Relaxed structures from a DFT study of an ordered monolayer of the thiol C6H6S (R-SH → RS* + ½ H2, R = phenyl) on bare TiN(100)

They can include metastable forms, forms that only their symmetry keeps from distorting, and reference structures, such as a clean host or a free molecule. Many lattices were held, and may come from another functional. Learned potentials proposed many of the starting structures, and made any amorphous part.

A slab (12 C, 10 H, 20 N, 2 S and 20 Ti atoms), relaxed in rev-vdW-DF2 with the first 20 atoms held:
64
Lattice="0 10.77 0 -4.1423 -0.8285 0 0 0 30" pbc="T T F"
Ti -2.071 -0.414 1
N 0 0 1
N -2.485 1.657 1
Ti -0.414 2.071 1
Ti -2.9 3.728 1
N -0.828 4.142 1
N -3.314 5.799 1
Ti -1.243 6.213 1
Ti -3.728 7.87 1
N -1.657 8.285 1
N -2.071 -0.414 3.112
Ti 0 0 3.112
Ti -2.485 1.657 3.112
N -0.414 2.071 3.112
N -2.9 3.728 3.112
Ti -0.828 4.142 3.112
Ti -3.314 5.799 3.112
N -1.243 6.214 3.112
N -3.728 7.87 3.112
Ti -1.657 8.285 3.112
Ti -2.058 -0.404 5.213
Ti -0.428 2.067 5.228
Ti -2.909 3.741 5.247
Ti -1.242 6.211 5.229
Ti -3.72 7.854 5.241
N -1.651 8.285 5.245
N -2.496 1.659 5.266
N -0.836 4.141 5.255
N -3.315 5.799 5.258
N -4.131 9.942 5.265
Ti -1.645 8.277 7.249
N -2.005 10.329 7.248
N -0.481 2.096 7.293
Ti -0.845 4.14 7.266
N -1.237 6.22 7.322
Ti -4.118 -0.809 7.351
Ti -2.501 1.631 7.37
N -2.909 3.705 7.363
N -3.718 7.886 7.377
Ti -3.336 5.82 7.475
S -3.028 0.26 9.497
H -1.148 8.458 9.746
S -3.067 5.596 9.836
H -3.805 3.046 10.028
C -4.093 0.998 10.693
C -0.148 3.21 10.752
C -0.943 8.143 10.776
C -4.057 6.4 11.042
H -0.388 -0.074 11.631
H -2.492 9.394 11.568
C -0.52 1.007 11.683
C -0.888 3.764 11.798
H -1.019 4.845 11.831
C -1.696 8.69 11.812
C -3.792 6.075 12.389
H -2.992 5.37 12.614
C -1.259 1.565 12.722
C -1.44 2.95 12.787
C -1.427 8.36 13.142
C -0.393 7.465 13.423
H -1.706 0.911 13.476
H -2.023 3.388 13.601
H -2.03 8.791 13.944
H -0.162 7.195 14.457

A slab (12 C, 10 H, 20 N, 2 S and 20 Ti atoms), relaxed in rev-vdW-DF2 with the first 20 atoms held:
64
Lattice="5.7992 3.3138 0 -3.3138 5.7992 0 0 0 30" pbc="T T F"
N 0 0 1
Ti -0.414 2.071 1
N 1.657 2.485 1
Ti 3.728 2.9 1
N -0.828 4.142 1
Ti 1.243 4.556 1
N 3.314 4.971 1
Ti -1.243 6.213 1
N 0.828 6.628 1
Ti 2.9 7.042 1
Ti 0 0 3.112
N -0.414 2.071 3.112
Ti 1.657 2.485 3.112
N 3.728 2.9 3.112
Ti -0.828 4.142 3.112
N 1.243 4.557 3.112
Ti 3.314 4.971 3.112
N -1.243 6.213 3.112
Ti 0.828 6.628 3.112
N 2.9 7.042 3.112
Ti -0.411 2.068 5.243
Ti 3.709 2.893 5.235
N -0.833 4.139 5.247
Ti 1.259 4.562 5.231
N -3.309 5.799 5.25
Ti -1.202 6.224 5.225
Ti 2.857 7.031 5.222
N 1.652 2.483 5.254
N 3.318 4.972 5.265
N 0.826 6.628 5.294
Ti 0.002 0.014 7.247
Ti -0.802 4.127 7.241
N 3.763 2.922 7.312
N 1.21 4.528 7.3
N -1.247 6.165 7.311
N 2.907 7.079 7.281
N -0.417 2.073 7.401
Ti 1.672 2.461 7.364
Ti 3.275 5 7.354
Ti 0.819 6.651 7.644
H -0.037 0.979 9.594
S 2.699 2.123 9.615
H -0.308 4.623 9.621
S 2.305 6.002 9.604
C 0.454 0.741 10.547
C 0.214 4.414 10.563
C 1.751 1.216 10.797
C 1.475 4.983 10.792
H 4.525 3.036 11.307
H -1.421 3.268 11.328
C 5.53 3.393 11.54
C -0.432 3.673 11.547
C 2.071 4.796 12.052
C -1.019 6.837 12.083
H 3.056 5.223 12.253
H -0.009 7.198 12.292
C 0.16 3.505 12.798
C -3.031 5.705 12.81
C 1.414 4.069 13.044
C -1.749 6.195 13.077
H -0.349 2.929 13.574
H 2.199 8.504 13.589
H 1.897 3.932 14.016
H -1.304 6.062 14.067

A slab (12 C, 10 H, 20 N, 2 S and 20 Ti atoms), relaxed in rev-vdW-DF2 with the first 20 atoms held:
64
Lattice="0 10.77 0 -4.1423 -0.8285 0 0 0 30" pbc="T T F"
Ti -2.071 -0.414 1
N 0 0 1
N -2.485 1.657 1
Ti -0.414 2.071 1
Ti -2.9 3.728 1
N -0.828 4.142 1
N -3.314 5.799 1
Ti -1.243 6.213 1
Ti -3.728 7.87 1
N -1.657 8.285 1
N -2.071 -0.414 3.112
Ti 0 0 3.112
Ti -2.485 1.657 3.112
N -0.414 2.071 3.112
N -2.9 3.728 3.112
Ti -0.828 4.142 3.112
Ti -3.314 5.799 3.112
N -1.243 6.214 3.112
N -3.728 7.87 3.112
Ti -1.657 8.285 3.112
Ti -2.913 3.737 5.204
Ti -1.227 6.225 5.241
Ti -3.705 7.87 5.232
Ti -2.081 10.349 5.219
N -0.008 -0.001 5.257
N -2.499 1.656 5.25
Ti -0.43 2.067 5.258
N -0.84 4.144 5.268
N -3.3 5.805 5.27
N -1.639 8.292 5.274
N -2.933 3.692 7.229
N -2.138 -0.387 7.279
Ti -2.513 1.644 7.266
Ti -0.86 4.157 7.347
N -1.193 6.257 7.335
N -3.655 7.844 7.282
N -0.44 2.069 7.413
Ti -3.285 5.792 7.382
Ti -1.614 8.311 7.359
Ti -0.011 10.765 7.363
S -0.511 9.549 9.525
S -2.543 4.625 9.56
H -1.328 1.617 9.775
C -1.819 1.016 10.551
C -1.57 10.408 10.64
C -2.224 5.344 11.146
H -3.862 6.755 11.094
H -2.763 2.722 11.441
C -2.601 1.647 11.52
H -0.581 4.001 11.511
C -3.078 6.305 11.707
C -2.111 9.685 11.717
H -1.918 8.614 11.789
C -1.231 4.758 11.95
C -3.144 0.924 12.582
C -2.892 -0.448 12.677
C -2.944 6.656 13.051
H -3.768 1.423 13.328
C -1.102 5.116 13.289
H -3.635 7.388 13.479
H -3.316 9.742 13.501
C -1.96 6.068 13.847
H -0.313 4.663 13.895
H -1.859 6.35 14.898

A slab (6 C, 5 H, 12 N, 1 S and 12 Ti atoms), relaxed in rev-vdW-DF2 with the first 12 atoms held:
36
Lattice="-3.3138 5.7992 0 -4.1423 -0.8285 0 0 0 30" pbc="T T F"
Ti -2.071 -0.414 1
N 0 0 1
Ti -4.557 1.243 1
N -2.485 1.657 1
N -4.971 3.314 1
Ti -2.9 3.728 1
N -2.071 -0.414 3.112
Ti 0 0 3.112
N -4.557 1.243 3.112
Ti -2.485 1.657 3.112
Ti -4.971 3.314 3.112
N -2.9 3.728 3.112
Ti -2.086 -0.405 5.229
Ti -4.545 1.237 5.224
N -2.478 1.662 5.26
N -4.972 3.314 5.258
Ti -2.901 3.724 5.262
N -3.324 5.794 5.269
N -4.514 1.285 7.285
Ti -4.967 3.303 7.276
N -5.425 5.342 7.286
Ti -0.035 0.013 7.353
Ti -2.469 1.647 7.367
N -2.905 3.728 7.419
S -1.474 0.734 9.546
H -5.946 2.832 9.732
C -5.219 2.498 10.486
C -4.92 1.13 10.606
H -4.94 4.478 11.281
C -4.7 3.419 11.401
C -4.093 0.708 11.663
H -3.851 -0.354 11.759
C -3.884 2.989 12.448
C -3.585 1.629 12.577
H -3.473 3.711 13.157
H -2.935 1.284 13.386

A slab (6 C, 5 H, 12 N, 1 S and 12 Ti atoms), relaxed in rev-vdW-DF2 with the first 12 atoms held:
36
Lattice="-3.3138 5.7992 0 -4.1423 -0.8285 0 0 0 30" pbc="T T F"
Ti -2.071 -0.414 1
N 0 0 1
Ti -4.557 1.243 1
N -2.485 1.657 1
N -4.971 3.314 1
Ti -2.9 3.728 1
N -2.071 -0.414 3.112
Ti 0 0 3.112
N -4.557 1.243 3.112
Ti -2.485 1.657 3.112
Ti -4.971 3.314 3.112
N -2.9 3.728 3.112
Ti -2.063 -0.404 5.223
Ti -4.565 1.226 5.23
N -2.495 1.659 5.27
N -4.97 3.312 5.257
Ti -2.9 3.733 5.262
N -7.448 4.968 5.261
N -4.609 1.268 7.288
Ti -4.969 3.327 7.279
N -5.327 5.363 7.282
Ti -4.128 -0.815 7.367
Ti -2.513 1.635 7.353
N -2.904 3.728 7.422
S -3.553 0.416 9.545
H -5.979 3.403 9.706
C -5.445 3.999 10.461
C -2.419 -0.431 10.597
H -4.373 2.298 11.228
C -4.588 3.362 11.364
C -1.836 0.279 11.664
H -2.047 1.346 11.772
C -4.019 4.075 12.419
C -4.308 5.435 12.568
H -3.341 3.578 13.118
H -0.543 0.207 13.384

A slab (6 C, 5 H, 12 N, 1 S and 12 Ti atoms), relaxed in rev-vdW-DF2 with the first 12 atoms held:
36
Lattice="-3.3138 5.7992 0 -4.1423 -0.8285 0 0 0 30" pbc="T T F"
Ti -2.071 -0.414 1
N 0 0 1
Ti -4.557 1.243 1
N -2.485 1.657 1
N -4.971 3.314 1
Ti -2.9 3.728 1
N -2.071 -0.414 3.112
Ti 0 0 3.112
N -4.557 1.243 3.112
Ti -2.485 1.657 3.112
Ti -4.971 3.314 3.112
N -2.9 3.728 3.112
Ti -2.082 -0.378 5.24
Ti -4.554 1.242 5.227
N -2.484 1.659 5.261
N -4.974 3.322 5.253
Ti -2.895 3.692 5.251
N -3.316 5.79 5.257
Ti -0.01 0.009 7.274
N -4.546 1.259 7.302
Ti -4.977 3.308 7.258
N -2.907 3.728 7.376
N -5.392 5.364 7.358
Ti -2.487 1.651 7.464
S -2.166 1.202 9.816
H -3.498 3.837 9.796
C -2.752 3.818 10.594
C -1.99 2.656 10.805
H -7.369 4.976 11.224
C -6.758 4.096 11.429
C -5.254 1.799 11.906
H -4.655 0.907 12.095
C -5.87 4.066 12.504
C -5.127 2.907 12.743
H -5.748 4.944 13.145
H -4.416 2.871 13.573

A slab (12 C, 10 H, 28 N, 2 S and 28 Ti atoms), relaxed in rev-vdW-DF2 with the first 28 atoms held:
80
Lattice="-5.7992 7.4561 0 -5.7992 -3.3138 0 0 0 30" pbc="T T F"
Ti -6.214 -1.243 1
N -4.142 -0.829 1
Ti -2.071 -0.414 1
N 0 0 1
N -6.628 0.828 1
Ti -4.557 1.243 1
N -2.485 1.657 1
N -9.113 2.485 1
Ti -7.042 2.9 1
N -4.971 3.314 1
Ti -2.9 3.728 1
Ti -9.527 4.556 1
N -7.456 4.971 1
Ti -5.385 5.385 1
N -6.214 -1.243 3.112
Ti -4.142 -0.829 3.112
N -2.071 -0.414 3.112
Ti 0 0 3.112
Ti -6.628 0.828 3.112
N -4.557 1.243 3.112
Ti -2.485 1.657 3.112
Ti -9.113 2.485 3.112
N -7.042 2.9 3.112
Ti -4.971 3.314 3.112
N -2.9 3.728 3.112
N -9.527 4.557 3.112
Ti -7.456 4.971 3.112
N -5.385 5.385 3.112
Ti -6.2 -1.244 5.206
Ti -2.083 -0.425 5.227
Ti -8.682 0.437 5.23
Ti -4.571 1.239 5.218
N -2.489 1.659 5.245
Ti -7.068 2.894 5.238
N -4.972 3.317 5.248
Ti -9.537 4.551 5.244
Ti -5.355 5.396 5.242
N -4.143 -0.829 5.259
N -0.006 -0.003 5.25
N -6.625 0.829 5.274
N -9.113 2.489 5.263
N -7.452 4.97 5.257
N -6.251 -1.286 7.222
Ti -2.485 1.651 7.241
Ti -4.971 3.333 7.249
Ti -4.16 -0.806 7.349
N -4.531 1.286 7.305
Ti -7.473 4.983 7.261
Ti -5.806 7.446 7.297
N -2.091 -0.415 7.371
Ti -6.597 0.811 7.362
Ti -9.089 2.464 7.433
N -7.014 2.91 7.355
N -2.888 3.708 7.352
N -9.533 4.575 7.356
N -5.387 5.384 7.395
S -5.332 -0.141 9.568
H -4.316 3.36 9.617
H -10.568 4.408 9.671
S -8.57 2.556 9.839
C -5.817 -2.859 9.945
C -6.287 -1.531 10.067
H -6.253 5.816 10.265
C -6.632 6.837 10.348
C -1.773 2.001 10.595
C -4.581 3.865 10.557
H -7.932 -0.287 10.707
C -2.1 -0.389 10.877
C -9.727 1.752 10.895
C -2.558 0.925 11.015
H -5.988 2.339 11.126
H -2.727 -1.23 11.184
H -3.543 1.121 11.442
C -5.488 3.262 11.427
C -9.984 2.306 12.164
H -9.48 3.235 12.445
C -5.757 3.844 12.669
C -5.091 5.017 13.035
H -6.477 3.378 13.346
H -5.289 5.478 14.006

A slab (12 C, 10 H, 28 N, 2 S and 28 Ti atoms), relaxed in rev-vdW-DF2 with the first 28 atoms held:
80
Lattice="-5.7992 7.4561 0 -5.7992 -3.3138 0 0 0 30" pbc="T T F"
Ti -6.214 -1.243 1
N -4.142 -0.829 1
Ti -2.071 -0.414 1
N 0 0 1
N -6.628 0.828 1
Ti -4.557 1.243 1
N -2.485 1.657 1
N -9.113 2.485 1
Ti -7.042 2.9 1
N -4.971 3.314 1
Ti -2.9 3.728 1
Ti -9.527 4.556 1
N -7.456 4.971 1
Ti -5.385 5.385 1
N -6.214 -1.243 3.112
Ti -4.142 -0.829 3.112
N -2.071 -0.414 3.112
Ti 0 0 3.112
Ti -6.628 0.828 3.112
N -4.557 1.243 3.112
Ti -2.485 1.657 3.112
Ti -9.113 2.485 3.112
N -7.042 2.9 3.112
Ti -4.971 3.314 3.112
N -2.9 3.728 3.112
N -9.527 4.557 3.112
Ti -7.456 4.971 3.112
N -5.385 5.385 3.112
Ti -6.226 -1.231 5.246
N -4.139 -0.824 5.249
Ti -2.05 -0.396 5.243
Ti -8.676 0.417 5.242
Ti -4.569 1.24 5.226
Ti -7.06 2.87 5.233
N -4.973 3.312 5.246
Ti -9.54 4.555 5.213
N -7.456 4.969 5.246
Ti -5.376 5.392 5.204
N -5.797 -3.31 5.263
N -6.627 0.825 5.262
N -2.489 1.659 5.259
N -9.118 2.487 5.267
Ti -4.149 -0.807 7.244
Ti -4.983 3.304 7.232
Ti -7.448 4.975 7.25
N -4.55 1.251 7.341
Ti -2.465 1.64 7.31
N -9.497 4.609 7.268
N -5.415 5.336 7.254
N -6.202 -1.257 7.368
N -2.061 -0.417 7.402
Ti -6.656 0.835 7.448
Ti -9.137 2.508 7.359
N -7.056 2.907 7.385
N -2.929 3.74 7.35
Ti -11.574 4.126 7.358
H -3.215 2.552 9.416
S -10.283 3.453 9.526
H -7.229 5.752 9.779
S -6.574 0.772 9.887
C -2.55 1.951 10.048
H -4.016 0.398 10.317
C -6.558 5.11 10.367
C -5.183 5.408 10.407
C -7.128 -0.794 10.464
C -3.029 0.766 10.619
H -8.157 3.891 11.13
H -9.068 1.523 11.239
C -7.086 4.101 11.174
C -4.345 4.639 11.237
C -6.389 -1.471 11.455
C -2.295 0.12 11.611
H -5.436 -1.051 11.788
C -1.071 0.663 12.02
C -6.252 3.37 12.022
C -4.88 3.632 12.039
H -2.666 -0.802 12.064
H -6.669 2.578 12.647
H -4.214 3.039 12.672
H -0.479 0.153 12.785

A slab (12 C, 10 H, 28 N, 2 S and 28 Ti atoms), relaxed in rev-vdW-DF2 with the first 28 atoms held:
80
Lattice="-5.7992 7.4561 0 -5.7992 -3.3138 0 0 0 30" pbc="T T F"
Ti -6.214 -1.243 1
N -4.142 -0.829 1
Ti -2.071 -0.414 1
N 0 0 1
N -6.628 0.828 1
Ti -4.557 1.243 1
N -2.485 1.657 1
N -9.113 2.485 1
Ti -7.042 2.9 1
N -4.971 3.314 1
Ti -2.9 3.728 1
Ti -9.527 4.556 1
N -7.456 4.971 1
Ti -5.385 5.385 1
N -6.214 -1.243 3.112
Ti -4.142 -0.829 3.112
N -2.071 -0.414 3.112
Ti 0 0 3.112
Ti -6.628 0.828 3.112
N -4.557 1.243 3.112
Ti -2.485 1.657 3.112
Ti -9.113 2.485 3.112
N -7.042 2.9 3.112
Ti -4.971 3.314 3.112
N -2.9 3.728 3.112
N -9.527 4.557 3.112
Ti -7.456 4.971 3.112
N -5.385 5.385 3.112
Ti -6.224 -1.228 5.215
N -4.14 -0.829 5.247
Ti -2.065 -0.407 5.221
Ti -8.685 0.435 5.245
Ti -4.569 1.252 5.229
N -2.493 1.663 5.248
Ti -7.064 2.88 5.239
Ti -9.531 4.533 5.238
N -7.453 4.969 5.248
Ti -5.36 5.386 5.233
N -5.8 -3.311 5.25
N -6.627 0.829 5.264
N -9.114 2.484 5.262
N -4.973 3.315 5.258
Ti -4.141 -0.814 7.248
Ti -7.468 4.984 7.241
Ti -5.804 -3.305 7.285
N -6.207 -1.262 7.258
N -2.071 -0.414 7.341
N -4.548 1.252 7.342
Ti -2.49 1.636 7.291
Ti -4.971 3.311 7.267
Ti -6.626 0.803 7.417
N -7.024 2.907 7.356
N -2.915 3.724 7.366
N -9.526 4.582 7.366
N -5.401 5.388 7.355
Ti -9.12 2.488 7.456
H -5.504 4.334 9.546
S -6.421 0.232 9.814
C -6.972 -1.429 9.939
H -3.284 2.359 9.939
S -8.963 2.776 9.876
C -2.542 1.559 9.994
C -6.035 -2.483 10.096
H -4.962 -2.27 10.096
C -2.96 0.25 10.303
H -4.033 0.064 10.403
C -4.956 4.033 10.448
C -6.467 6.994 10.397
C -2.031 -0.764 10.515
H -5.715 6.232 10.589
C -3.79 4.738 10.81
H -8.15 5.681 10.788
H -6.427 2.566 10.979
C -5.495 3.049 11.277
C -8.966 1.081 12.026
H -8.065 1.617 12.331
C -4.855 2.707 12.468
C -3.687 3.385 12.833
H -5.263 1.919 13.106
H -3.173 3.127 13.763
